Relaxed point defects in WN2Be (P63mc)

Each is one defect in a periodic cell, named by the atoms that it adds and removes. Nearby atoms may have rearranged, and its site needn't be the most stable one. Unless it was free, the lattice is the bulk crystal's, which may come from another functional.

One interstitial H atom (Be14HN28W14), relaxed in r2SCAN with the lattice free:
57
Lattice="5.7077 4.943 0 1.4269 -7.4145 0 0 0 -10.1148" pbc="T T T"
W 2.854 -4.947 -9.984
W 1.428 -2.479 -9.986
W 4.281 -2.476 -9.984
W 2.855 -0.006 -9.984
W 5.705 -0.004 -9.986
W 4.284 2.468 -9.986
W 5.707 4.938 -9.984
N 1.431 -5.774 -8.737
N 2.856 -3.304 -8.743
N 5.71 -3.297 -8.743
N 1.428 -0.824 -8.737
N 4.278 -0.828 -8.743
N 2.85 1.641 -8.737
N 5.708 1.643 -8.738
H 1.427 0.819 -7.326
Be 1.142 -5.61 -7.176
Be 1.43 -1.157 -7.176
Be 3.137 1.809 -7.176
Be 2.885 -3.349 -7.129
Be 5.735 -3.249 -7.129
Be 4.223 -0.831 -7.129
Be 5.708 1.643 -7.117
N 1.415 -4.124 -6.352
N 4.302 -4.12 -6.353
N 2.848 -1.672 -6.353
N 5.694 -1.637 -6.353
N 4.287 0.829 -6.352
N 5.714 3.28 -6.352
N 1.427 0.819 -6.291
W 2.855 -4.947 -4.933
W 1.426 -2.485 -4.909
W 4.281 -2.476 -4.925
W 2.855 -0.006 -4.933
W 5.701 0 -4.909
W 4.289 2.47 -4.909
W 5.707 4.938 -4.933
N 1.428 -4.129 -3.679
N 4.282 -4.121 -3.685
N 2.856 -1.655 -3.685
N 5.705 -1.653 -3.685
N 1.427 0.819 -3.694
N 4.277 0.821 -3.679
N 5.712 3.293 -3.679
Be 1.43 -4.129 -2.062
Be 4.279 -4.125 -2.067
Be 2.854 -1.651 -2.067
Be 5.71 -1.654 -2.067
Be 1.427 0.819 -2.071
Be 4.276 0.819 -2.062
Be 5.711 3.295 -2.062
N 1.428 -5.773 -1.284
N 2.854 -3.302 -1.284
N 5.709 -3.3 -1.284
N 1.428 -0.828 -1.284
N 4.28 -0.828 -1.284
N 2.853 1.643 -1.284
N 5.708 1.643 -1.283
